Relaxed surfaces of In3Se4 (I-42m)

Miller indices refer to the conventional cell with roughly a = 6.0 Å, c = 11.9 Å. A slab's termination, or an adsorbate's site, needn't be the most stable one. Unless it was free, the lattice is the bulk crystal's, which may come from another functional.

A (001) slab (18 In and 24 Se atoms), relaxed in r2SCAN+rVV10 with the first 16 atoms held:
42
Lattice="8.8524 0 0 0 8.8524 0 0 0 30.6923" pbc="T T F"
In 4.426 0 12.621
In 0 4.426 12.621
Se 2.122 0 13.839
Se 6.731 0 13.839
Se 2.304 4.426 13.839
Se 6.548 4.426 13.839
In 2.213 2.213 15.346
In 6.639 2.213 15.346
In 2.213 6.639 15.346
In 6.639 6.639 15.346
Se 4.426 2.122 16.853
Se 0 2.304 16.853
Se 0 6.548 16.853
Se 4.426 6.731 16.853
In 0 0 18.072
In 4.426 4.426 18.072
In 0 0 6.783
Se 2.217 4.426 8.494
Se 6.636 4.426 8.494
Se 2.239 0 8.607
Se 6.614 0 8.607
In 2.205 2.293 9.931
In 6.648 2.293 9.931
In 2.205 6.559 9.931
In 6.648 6.559 9.931
Se 0 2.095 11.492
Se 4.426 2.327 11.482
Se 4.426 6.525 11.482
Se 0 6.757 11.492
Se 2.327 0 19.211
Se 6.525 0 19.211
Se 2.095 4.426 19.2
Se 6.758 4.426 19.2
In 2.294 2.222 20.762
In 6.558 2.222 20.762
In 2.294 6.631 20.762
In 6.558 6.631 20.762
Se 0 2.186 22.084
Se 0 6.667 22.084
Se 4.426 2.208 22.199
Se 4.426 6.645 22.199
In 0 4.426 23.907

A (001) slab (9 In and 12 Se atoms), relaxed in r2SCAN+rVV10 with the first 7 atoms held:
21
Lattice="6.2596 0 0 0 6.2596 0 0 0 29.4736" pbc="T T F"
In 3.13 3.13 12.621
Se 1.5 1.5 13.839
Se 4.759 4.759 13.839
In 3.13 0 15.346
In 0 3.13 15.346
Se 4.63 1.629 16.853
Se 1.629 4.63 16.853
In 0 0 6.703
Se 1.595 1.595 8.489
Se 4.665 4.665 8.489
In 3.13 0 9.936
In 0 3.13 9.936
Se 4.772 1.488 11.457
Se 1.488 4.772 11.457
In 0 0 18.224
Se 1.67 1.67 19.166
Se 4.589 4.589 19.166
In 3.13 0 20.807
In 0 3.13 20.807
Se 4.702 1.557 22.108
Se 1.557 4.702 22.108

A (103) slab (12 In and 16 Se atoms), relaxed in r2SCAN+rVV10 with the first 10 atoms held:
28
Lattice="6.2596 0 0 -3.1298 10.8569 0 0 0 26.6748" pbc="T T F"
In 3.13 9.518 11.098
Se 4.759 0.827 11.583
Se 4.759 4.646 12.185
In 0 6.812 12.67
Se -1.629 8.866 13.219
In 3.13 0.03 13.455
Se 1.5 2.051 13.691
In 3.13 4.105 14.241
Se 1.629 6.271 14.726
Se 1.629 10.089 15.327
In 0.673 0.844 6.716
Se 4.294 1.768 7.51
In -0.053 3.821 7.765
Se -1.384 6.027 8.463
Se -1.617 10.062 9.109
In 2.981 1.304 9.607
In 3.147 5.295 10.089
Se 1.48 3.34 10.321
Se 1.553 7.436 10.634
In 0.089 1.347 15.864
Se 4.667 3.416 16.342
In 0.003 5.458 16.677
Se -1.481 7.659 16.718
In -0.068 9.872 17.42
Se 1.584 1.025 17.893
In 2.635 7.377 18.187
Se 1.78 5.016 18.447
Se 1.609 9.373 19.285

A (114) slab (15 In and 20 Se atoms), relaxed in r2SCAN+rVV10 with the first 14 atoms held:
35
Lattice="8.8524 0 0 4.4262 10.396 0 0 0 25.0764" pbc="T T F"
In 6.639 9.94 10.822
In 11.066 9.94 10.822
Se 2.122 2.219 10.944
Se 6.731 2.219 10.944
Se 4.426 5.459 11.811
Se 8.852 5.304 11.907
In 4.426 2.858 11.982
In 6.639 6.171 13.142
In 11.066 6.171 13.142
Se 6.731 8.846 13.265
Se 10.974 8.846 13.265
Se 8.852 1.69 14.132
Se 4.426 1.535 14.228
In 4.426 9.485 14.303
In 4.426 10.005 6.946
Se 4.426 2.292 7.361
Se 8.852 2.425 7.422
In 2.304 3.318 8.417
In 6.548 3.318 8.417
Se 6.498 5.871 8.685
Se 11.207 5.871 8.685
In 8.852 6.378 9.448
Se 8.852 9.105 9.607
Se 4.426 9.017 9.761
In 2.23 2.596 15.394
In 6.622 2.596 15.394
Se 2.276 5.185 15.54
Se 6.576 5.185 15.54
Se 4.426 8.444 16.684
Se 8.852 8.239 16.891
In 6.765 9.717 17.117
In 10.94 9.717 17.117
In 8.852 5.219 17.429
Se 2.262 1.74 17.804
Se 6.59 1.74 17.804
